Relaxed structures: amorphous Sn57Zn27Mg16 oxide

A learned potential made each cell by melting and quenching, and DFT then relaxed it at 0 K.

A cell of the glass, with its volume free (Mg6O60Sn22Zn10), relaxed in r2SCAN+rVV10:
98
Lattice="10.7399 0 0 0 10.7399 0 0 0 10.7399" pbc="T T T"
O 9.574 4.05 0.005
O 2.918 7.119 0.023
Sn 1.919 2.573 0.316
O 10.432 8.783 0.294
O 3.957 10.002 0.422
O 0.583 0.926 0.467
O 2.755 4.373 0.639
Sn 7.826 4.682 0.696
Sn 4.964 6.82 0.747
O 0.31 6.329 0.792
O 3.877 2.02 0.914
Sn 5.993 9.644 1.063
O 8.83 0.023 1.207
Sn 9.308 7.435 1.174
Mg 4.847 3.863 1.294
Sn 2.073 6.005 1.642
Sn 9.832 1.7 1.698
O 6.295 5.606 1.675
O 7.592 8.481 1.887
O 0.695 2.966 1.998
Zn 10.351 4.643 1.994
Zn 2.935 9.519 2.024
O 4.741 8.308 2.135
O 8.573 3.184 2.161
O 8.795 5.795 2.257
O 3.943 5.814 2.407
O 6.073 10.729 2.71
O 5.858 2.937 2.769
O 2.195 7.803 2.84
O 9.912 8.271 3.04
O 2.891 0.357 3.087
Sn 4.545 1.494 3.111
Sn 8.62 9.823 3.089
O 1.016 5.339 3.315
Mg 7.252 6.351 3.338
O 9.615 0.788 3.555
Zn 7.436 2.914 3.761
O 3.462 3.2 3.948
Zn 1.524 3.488 3.906
Zn 0.567 7.302 3.945
Sn 4.003 7.285 3.868
O 6.007 7.532 4.278
Mg 5.699 9.695 4.484
O 1.071 1.88 4.849
O 7.665 9.65 4.809
Zn 2.594 0.529 5.046
O 4.906 0.738 4.954
O 3.932 8.884 5.003
O 7.443 5.478 5.085
O 8.563 2.785 5.262
O 4.279 5.863 5.418
Sn 10.031 1.507 5.498
Sn 3.858 3.895 5.804
O 0.855 7.329 5.807
Sn 6.113 6.588 6.105
O 9.875 10.385 6.232
O 1.796 4.242 6.279
O 1.908 10.089 6.417
O 5.723 3.489 6.499
Mg 7.866 4.161 6.476
O 3.305 1.996 6.566
Mg 5.203 1.258 6.803
Zn 0.577 5.697 6.846
Sn 8.086 9.584 6.83
Sn 0.412 8.919 6.949
Zn 3.49 9.115 6.889
O 6.526 8.343 7.021
O 7.099 0.592 7.062
O 9.316 7.999 7.308
O 10.634 2.173 7.397
O 9.617 4.992 7.575
Sn 1.864 2.693 7.708
O 6.799 5.641 7.797
O 4.123 7.461 7.815
O 3.703 4.304 8.044
O 4.548 10.315 8.156
O 7.802 3.126 8.269
Zn 8.613 6.538 8.441
O 1.333 6.613 8.486
Sn 5.772 4.04 8.636
Mg 5.467 8.638 8.626
O 5.399 2.023 8.712
O 0.695 9.523 8.842
Sn 9.773 3.416 8.876
Sn 3.193 6.084 8.896
O 8.379 10.039 8.917
Sn 7.381 1.187 8.973
O 2.537 1.579 9.336
O 1.025 3.58 9.344
O 9.213 1.592 9.819
Sn 4.267 0.722 9.853
O 4.862 5.54 9.93
Zn 0.99 7.785 9.995
Sn 10.055 10.45 10.031
O 8.331 6.471 10.371
O 5.958 8.179 10.415
O 6.264 0.384 10.455
O 6.411 3.591 10.564

A cell of the glass, with its volume free (Mg6O61Sn22Zn11), relaxed in r2SCAN+rVV10:
100
Lattice="10.7041 0 0 0 10.7041 0 0 0 10.7041" pbc="T T T"
O 9.057 2.334 0.115
Sn 7.579 0.86 0.221
Sn 2.9 7.005 0.182
O 1.908 8.941 0.253
Sn 2.69 3.13 0.448
O 3.658 5.087 0.424
Sn 0.015 5.598 0.721
O 1.949 1.213 0.897
O 4.352 8.208 0.943
O 9.956 7.483 1.227
Sn 3.254 10.275 1.157
O 1.1 3.996 1.37
O 7.421 8.984 1.485
Sn 5.354 4.622 1.687
O 4.177 2.958 1.789
O 1.812 6.693 1.892
Zn 8.862 3.053 1.952
O 6.302 6.398 2.106
Sn 0.716 8.565 2.063
O 10.134 10.181 2.067
O 7.565 0.912 2.155
O 9.587 4.961 2.32
O 7.031 3.697 2.424
Sn 5.668 8.338 2.542
O 4.686 10.263 2.631
O 2.047 9.912 2.757
Mg 0.838 0.883 2.897
Zn 7.886 5.535 2.978
O 10.113 2.28 3.226
Sn 8.412 9.958 3.18
Zn 0.335 3.989 3.273
Mg 6.769 2.097 3.593
O 2.437 1.651 3.698
O 4.308 5.025 3.675
O 4.26 7.667 3.83
Zn 3.373 3.281 3.881
Sn 2.649 6.452 3.982
O 1.047 7.741 3.986
O 6.947 8.805 4.013
Sn 3.733 0.283 4.314
O 5.013 1.93 4.372
O 1.683 4.716 4.38
O 9.489 8.766 4.46
O 7.985 0.74 4.594
O 0.219 0.395 4.74
O 7.389 5.951 4.765
Zn 5.448 6.314 4.879
Sn 9.638 1.795 5.279
O 7.066 3.233 5.314
O 9.567 3.864 5.33
Sn 0.619 9.248 5.262
Zn 8.116 7.756 5.421
O 2.572 9.766 5.533
O 5.054 10.083 5.5
Zn 0.614 4.473 6.032
O 2.89 6.898 5.971
Zn 6.829 10.641 6.087
O 3.389 2.87 6.204
Sn 5.337 2.872 6.182
Sn 7.946 4.69 6.369
O 5.49 7.321 6.513
Sn 4.052 8.702 6.585
O 0.682 2.664 6.841
O 7.852 9.224 6.919
O 9.013 1.078 7.086
O 8.247 6.514 7.119
O 5.914 1.325 7.212
O 0.414 5.946 7.194
O 0.256 9.285 7.159
O 5.882 4.439 7.427
Mg 6.846 7.771 7.795
Sn 2.377 2.677 7.925
Sn 2.162 6.525 7.855
O 8.776 3.961 8.089
O 2.964 4.71 8.086
O 2.634 8.454 8.084
Sn 9.312 9.952 8.099
Zn 9.952 2.417 8.186
O 5.199 9.538 8.193
O 2.938 0.732 8.269
Mg 9.66 6.221 8.436
Mg 1.575 10.007 8.523
Sn 4.916 0.821 8.852
O 0.001 0.394 9.09
Sn 4.761 4.812 9.11
O 9.618 8.123 9.093
O 4.1 6.772 9.203
O 3.998 2.821 9.428
O 1.264 2.98 9.616
O 6.499 1.877 9.719
O 6.793 7.474 9.715
Mg 7.924 3.926 9.844
O 8.136 10.052 9.838
O 1.284 6.301 9.895
Zn 5.214 8.565 9.864
O 9.127 5.546 10.249
O 6.188 4.585 10.485
Zn 0.225 1.524 10.591
O 4.752 10.613 10.617
Sn 8.405 8.046 10.664

A cell of the glass, with its volume free (Mg6O60Sn22Zn10), relaxed in r2SCAN+rVV10:
98
Lattice="10.7415 0 0 0 10.7415 0 0 0 10.7415" pbc="T T T"
O 1.584 9.165 0.087
O 8.738 1.683 0.303
Sn 5.139 4.403 0.341
O 1.317 6.456 0.329
O 7.168 7.989 0.27
O 4.256 10.634 0.313
Sn 8.135 3.581 0.39
Sn 5.522 8.929 0.616
O 3.774 2.845 0.805
Sn 10.643 8.107 1.025
Sn 5.402 1.467 1.098
O 6.686 10.632 1.121
Sn 8.69 10.64 1.21
O 3.78 8.027 1.253
Mg 10.701 2.342 1.462
O 9.529 3.878 1.718
Mg 2.708 9.689 1.748
O 6.406 3.23 1.91
Zn 1.389 5.313 1.862
O 4.926 5.563 1.975
Zn 7.735 7.347 2.07
O 9 8.866 2.166
O 1.388 3.496 2.255
O 1.971 0.668 2.393
O 9.99 0.79 2.548
O 10.518 6.574 2.469
O 6.037 8.318 2.642
O 0.985 8.892 2.833
O 4.543 1.206 2.873
Sn 2.893 2.422 2.91
O 7.654 5.686 2.957
Sn 4.304 7.255 3.054
Mg 9.404 4.961 3.297
O 2.558 6.205 3.277
Sn 6.041 4.625 3.418
O 3.668 9.096 3.628
Zn 6.329 9.747 3.848
Sn 0.762 0.007 3.852
O 6.979 0.736 3.941
Zn 8.717 1.342 3.979
O 4.112 3.632 4.026
Sn 0.865 7.181 4.092
Mg 5.468 1.87 4.496
O 9.296 3.133 4.533
O 1.546 2.016 4.648
O 0.179 5.275 4.584
O 5.222 6.131 4.603
O 9.97 0.283 5.094
O 6.528 3.511 5.066
Mg 3.328 5.311 5.113
Sn 0.454 3.533 5.409
O 1.683 9.929 5.424
O 10.396 7.989 5.547
Sn 3.681 9.808 5.5
O 2.256 7.078 5.594
O 5.632 9.321 5.619
O 4.178 1.015 5.732
O 8.103 5.585 5.758
Sn 8.201 3.158 6.295
O 2.212 4.054 6.365
Zn 3.113 2.293 6.56
Sn 6.262 5.51 6.635
Sn 8.89 7.216 6.705
O 7.976 1.179 6.754
O 4.347 5.484 6.894
Zn 6.648 10.373 6.854
O 10.068 3.389 7.047
O 8.283 9.152 6.983
Sn 9.644 10.594 6.964
Sn 1.377 7.985 7.104
O 3.215 9.073 7.34
O 6.824 3.79 7.645
O 10.456 6.537 7.723
O 7.217 6.811 7.869
O 0.292 9.366 8.003
Sn 3.009 4.867 8.219
O 5.59 0.391 8.297
O 10.316 0.988 8.389
Zn 5.695 2.339 8.383
O 3.771 2.954 8.359
O 2.084 6.698 8.537
O 2.471 0.62 8.907
Sn 3.999 10.133 8.898
Zn 10.482 2.77 8.99
O 1.398 4.101 9.224
Sn 0.124 5.715 9.54
O 4.664 8.409 9.571
O 9.435 4.232 9.654
Zn 7.69 6.716 9.74
Sn 0.704 10.631 9.689
Mg 2.536 2.405 9.948
O 3.99 5.448 9.901
O 6.106 2.632 10.279
Zn 3.041 7.257 10.289
O 9.57 6.97 10.411
O 0.808 1.728 10.574
O 6.959 5.124 10.637
O 9.845 9.778 10.605

A cell of the glass, with its volume free (Mg6O61Sn22Zn11), relaxed in r2SCAN+rVV10:
100
Lattice="10.7166 0 0 0 10.7166 0 0 0 10.7166" pbc="T T T"
O 3.84 8.42 0.222
O 8.338 2.052 0.3
O 2.92 1.756 0.417
Sn 8.573 6.801 0.412
Zn 0.693 8.367 0.508
O 4.895 4.408 0.611
Zn 5.812 8.67 0.668
O 1.63 10.066 0.787
Sn 0.937 1.25 0.936
O 9.875 5.394 0.895
O 0.019 3.036 1.273
O 5.904 2.144 1.352
Sn 0.975 5.026 1.547
O 1.75 6.937 1.502
O 9.618 8.205 1.51
O 7.077 10.032 1.547
O 9.9 0.342 1.621
Zn 3.882 2.82 1.805
Sn 6.539 4.357 1.758
O 4.27 10.293 1.932
O 7.465 6.224 2.057
Mg 9.041 2.058 2.212
Sn 3.309 8.121 2.212
O 5.286 7.729 2.383
O 2.53 4.086 2.598
Sn 8.786 9.68 2.638
Sn 5.856 0.549 2.697
O 1.635 1.45 2.796
O 8.042 3.611 2.809
O 7.867 0.798 3.491
O 4.482 1.914 3.498
O 5.493 4.834 3.483
O 2.275 9.279 3.546
O 0.138 4.781 3.564
Sn 6.475 6.764 3.69
Zn 1.103 0.001 3.915
O 3.24 6.931 3.948
Sn 1.262 3.019 3.976
O 7.736 8.479 4.023
Mg 3.624 5.081 4.063
O 10.005 2.437 4.173
O 10.018 10.178 4.348
Sn 9.018 4.328 4.457
O 5.56 10.601 4.654
O 7.523 5.559 4.992
Sn 3.823 0.971 5.176
Sn 8.904 1.122 5.285
O 1.821 1.459 5.319
O 2.211 4.261 5.262
O 5.565 7.587 5.315
Sn 2.608 8.281 5.269
Mg 6.075 3.908 5.443
O 0.759 7.604 5.574
Sn 6.638 9.258 5.6
O 7.839 2.88 5.752
Mg 10.011 8.896 5.902
Zn 1.01 5.765 5.957
O 4.609 5.157 6.134
O 3.327 9.996 6.076
O 4.558 2.525 6.158
O 9.904 5.057 6.178
O 8.179 10.247 6.323
O 9.926 1.554 6.995
Sn 3.243 3.85 6.996
O 3.3 7.608 7.059
Sn 5.156 6.833 7.204
O 8.821 7.846 7.166
O 0.603 9.717 7.241
O 6.148 8.707 7.531
O 1.918 5.324 7.699
Sn 8.774 5.803 7.661
Zn 8.374 2.518 7.827
O 6.799 5.577 7.782
Sn 0.932 0.867 7.905
O 1.801 2.691 7.986
Zn 2.517 9.041 8.102
Zn 10.625 8.178 8.526
O 9.41 4.019 8.648
Zn 0.591 4.234 8.621
Sn 7.807 9.108 8.635
O 4.179 3.658 8.744
O 2.655 0.068 8.84
O 7.747 0.401 8.905
O 6.692 2.91 8.85
O 4.626 6.308 9.067
O 9.553 6.613 9.304
Sn 5.772 4.67 9.444
Mg 2.632 6.298 9.409
O 1.53 7.893 9.441
O 9.525 9.324 9.641
O 0.204 1.361 9.737
Zn 2.751 3.117 9.843
O 5.332 10.675 10.034
Sn 6.59 1.451 10.209
O 7.14 7.904 10.167
Zn 9.299 0.4 10.292
O 1.713 4.702 10.351
Mg 9.237 3.773 10.636
O 7.459 4.899 10.629
Sn 3.475 10.446 10.707

A cell of the glass, with its volume free (Mg7O61Sn22Zn10), relaxed in r2SCAN+rVV10:
100
Lattice="10.7861 0 0 0 10.7861 0 0 0 10.7861" pbc="T T T"
Mg 5.985 2.665 0.093
O 0.119 4.394 0.197
O 8.994 6.687 0.154
Sn 5.116 9.681 0.205
O 10.655 1.464 0.316
Zn 4.81 5.466 0.312
Mg 8.735 4.747 0.361
Zn 2.849 7.695 0.419
O 0.456 9.408 0.432
O 3.187 9.595 0.555
O 8.343 2.891 0.696
O 5.626 0.732 0.842
Mg 10.694 7.609 0.876
Sn 7.579 7.808 1.107
Sn 9.813 10.486 1.141
Sn 0.974 2.938 1.249
O 2.632 1.946 1.39
O 5.014 3.816 1.48
O 9.122 8.688 1.882
O 8.221 0.569 1.974
O 3.885 6.826 2.038
O 5.997 9.063 2.014
O 6.588 6.415 2.141
O 2.209 4.415 2.297
O 1.134 7.574 2.402
Sn 8.631 2.455 2.744
Sn 6.204 0.516 2.759
Sn 3.723 2.964 2.786
O 10.623 2.889 2.857
O 8.461 4.514 2.95
Zn 6.392 4.452 2.993
O 6.666 2.453 3.074
Sn 2.269 6.187 3.135
O 10.566 10.636 3.16
Sn 5.372 7.468 3.354
Zn 1.037 9.18 3.46
O 4.418 1.129 3.646
O 4.643 4.329 4.113
Zn 9.865 4.829 4.206
O 2.301 2.506 4.275
O 7.129 10.627 4.33
O 2.601 9.709 4.422
Mg 0.236 1.787 4.471
O 8.109 8.247 4.546
O 9.064 1.547 4.571
O 0.89 5.798 4.638
O 3.516 6.771 4.644
Sn 9.082 10.053 4.551
O 5.113 8.812 4.726
O 6.289 6.264 5.018
O 10.71 8.771 5.14
Sn 3.028 0.797 5.184
Zn 1.771 4.039 5.384
O 10.734 3.486 5.62
O 1.128 0.785 5.914
Sn 4.654 5.407 5.855
O 9.307 5.866 5.892
Sn 3.421 8.493 5.862
Zn 6.16 10.037 5.852
Sn 0.202 7.063 6.243
Sn 7.758 7.218 6.166
Mg 8.202 1.623 6.383
O 4.069 10.336 6.515
O 9.22 10.583 6.562
O 7.955 3.617 6.738
O 2.922 4.792 6.659
Mg 0.499 9.92 6.846
O 6.463 0.878 6.902
O 1.739 8.164 6.904
O 3.433 1.952 6.972
O 4.495 7.214 7.1
Sn 9.831 4.104 7.269
O 6.91 8.817 7.259
O 5.298 4.252 7.414
O 9.477 7.909 7.58
Mg 1.083 1.638 7.771
O 0.372 5.627 7.791
Sn 4.864 0.834 7.99
O 7.1 6.361 8.002
O 9.929 2.194 8.073
Zn 8.541 9.739 8.197
Sn 3.539 3.597 8.258
Sn 7.009 4.222 8.449
O 1.308 10.688 8.468
Sn 5.692 7.848 8.612
O 1.568 3.322 8.686
Zn 9.006 6.71 8.998
O 4.932 9.875 8.994
O 8.975 4.685 9.053
O 7.168 2.305 9.188
O 4.523 2.223 9.394
Sn 1.337 5.187 9.562
O 3.342 4.981 9.741
Sn 9.011 1.848 9.848
O 8.84 10.644 9.916
Zn 1.8 10.212 10.142
O 6.922 8.658 10.204
O 6.5 4.751 10.311
O 4.683 7.423 10.304
O 1.291 6.939 10.412

A cell of the glass, with its volume free (Mg6O61Sn22Zn11), relaxed in r2SCAN+rVV10:
100
Lattice="10.7113 0 0 0 10.7113 0 0 0 10.7113" pbc="T T T"
Sn 2.767 3.578 0.143
Zn 5.391 1.079 0.186
Sn 7.94 9.188 0.235
O 9.684 2.803 0.517
O 9.376 5.767 0.556
O 1.518 4.969 0.725
O 8.928 0.212 0.821
O 6.201 9.868 1.091
Zn 10.497 4.375 1.249
O 5.972 6.772 1.254
Sn 4.725 8.434 1.308
Mg 5.769 3.571 1.376
Mg 7.683 5.717 1.47
O 0.691 0.169 1.651
Sn 8.112 1.914 1.658
O 2.983 2.529 1.975
O 3.783 10.315 1.968
O 6.083 1.613 2.079
O 8.491 8.504 2.11
Zn 1.7 6.178 2.17
O 3.287 7.414 2.191
O 7.597 3.83 2.269
Zn 10.329 9.37 2.489
Sn 2.233 0.803 2.783
O 0.526 7.617 2.917
Sn 5.438 0.012 3.108
O 5.154 4.308 3.095
O 10.586 4.576 3.131
O 5.411 8.572 3.336
O 9.123 1.796 3.36
O 7.867 6.206 3.386
Zn 4.364 6.13 3.488
Zn 9.863 6.302 3.611
Zn 2.321 8.41 3.587
Mg 3.29 3.499 3.668
O 2.571 5.3 3.706
Sn 7.323 8.147 3.721
O 7.145 10.295 4.03
O 1.418 2.1 4.165
Sn 6.917 4.357 4.234
O 1.904 10.137 4.217
O 4.24 0.877 4.407
O 9.837 9.917 4.411
Sn 10.391 3.165 4.498
Sn 8.458 0.719 4.984
O 6.707 2.333 5.111
O 5.7 5.96 5.054
O 8.71 4.301 5.201
O 3.235 7.565 5.221
Zn 1.727 5.985 5.276
O 3.792 3.31 5.533
O 10.597 6.661 5.493
O 8.032 7.969 5.543
Mg 0.898 0.562 5.629
O 9.929 1.729 5.834
Sn 9.943 8.517 5.867
O 0.704 4.21 6.004
Sn 4.956 1.759 6.066
Zn 2.556 8.923 6.394
Zn 9.714 5.172 6.644
Sn 4.625 6.673 6.594
O 0.741 9.477 6.744
O 8.433 10.402 6.778
O 2.899 5.508 6.907
Sn 2.365 3.5 6.981
O 1.591 1.672 7.157
O 5.768 8.263 7.153
O 5.912 0.476 7.277
O 3.448 10.375 7.271
Mg 7.621 8.59 7.496
O 9.43 7.893 7.775
O 4.015 2.413 7.899
O 3.349 7.762 7.984
O 7.158 2.897 8.053
O 5.465 5.509 8.109
Sn 7.692 0.924 8.207
Sn 4.915 9.546 8.426
O 9.289 4.991 8.534
Sn 2.584 0.88 8.701
Mg 0.289 8.914 8.651
Zn 5.39 3.564 8.752
O 2.061 4.174 8.915
Sn 2.524 6.151 8.923
O 9.433 1.646 8.973
O 0.821 7.05 9.165
O 7.106 9.93 9.151
O 1.063 10.447 9.404
Sn 8.395 3.486 9.582
Sn 9.54 6.761 9.574
O 7.53 7.398 9.725
O 4.165 0.15 9.773
Sn 5.774 6.333 9.947
O 4.857 8.209 10.012
O 1.719 1.973 10.254
O 9.769 8.697 10.293
O 3.847 5.636 10.35
O 7.188 2.001 10.51
O 4.646 3.009 10.549
O 6.891 4.668 10.486
Sn 10.661 0.932 10.583
